Relaxed crystal structures

HfGe2N4 (P-3m1), relaxed in r2SCAN:
{"group": "P-3m1", "cell": {"a": 3.145, "c": 9.918}, "sites": [["Hf", "1a", 0, 0, 0], ["N", "2d", "1/3", "2/3", 0.1176], ["Ge", "2d", "1/3", "2/3", 0.305], ["N", "2d", "2/3", "1/3", 0.3596]]}

NaNbN2 (P2/c), relaxed in r2SCAN:
{"group": "P2/c", "cell": {"a": 5.901, "b": 3.153, "c": 5.478, "beta": 107.64}, "sites": [["Na", "2e", 0, 0.2309, 0.25], ["Nb", "2f", 0.5, 0.6945, 0.25], ["N", "4g", 0.3048, 0.2703, 0.0159]]}

NaNbN2 (I-42d), relaxed in r2SCAN:
{"group": "I-42d", "cell": {"a": 5.333, "c": 8.77}, "sites": [["Nb", "4a", 0, 0, 0], ["Na", "4b", 0, 0, 0.5], ["N", "8d", 0.1656, 0.25, 0.125]]}

NaNbN2 (C2/c), relaxed in r2SCAN:
{"group": "C2/c", "cell": {"a": 11.418, "b": 3.151, "c": 5.475, "beta": 99.57}, "sites": [["Na", "4d", 0.25, 0.25, 0.5], ["Nb", "4e", 0, 0.696, 0.25], ["N", "8f", 0.0975, 0.2695, 0.1137]]}

NaNbN2 (P21/c), relaxed in r2SCAN:
{"group": "P2_1/c", "cell": {"a": 5.905, "b": 6.348, "c": 5.506, "beta": 107.41}, "sites": [["Na", "4e", 0.0101, 0.1175, 0.2602], ["Nb", "4e", 0.4801, 0.6534, 0.7172], ["N", "4e", 0.2943, 0.6392, 0.0035], ["N", "4e", 0.3141, 0.1316, 0.0267]]}
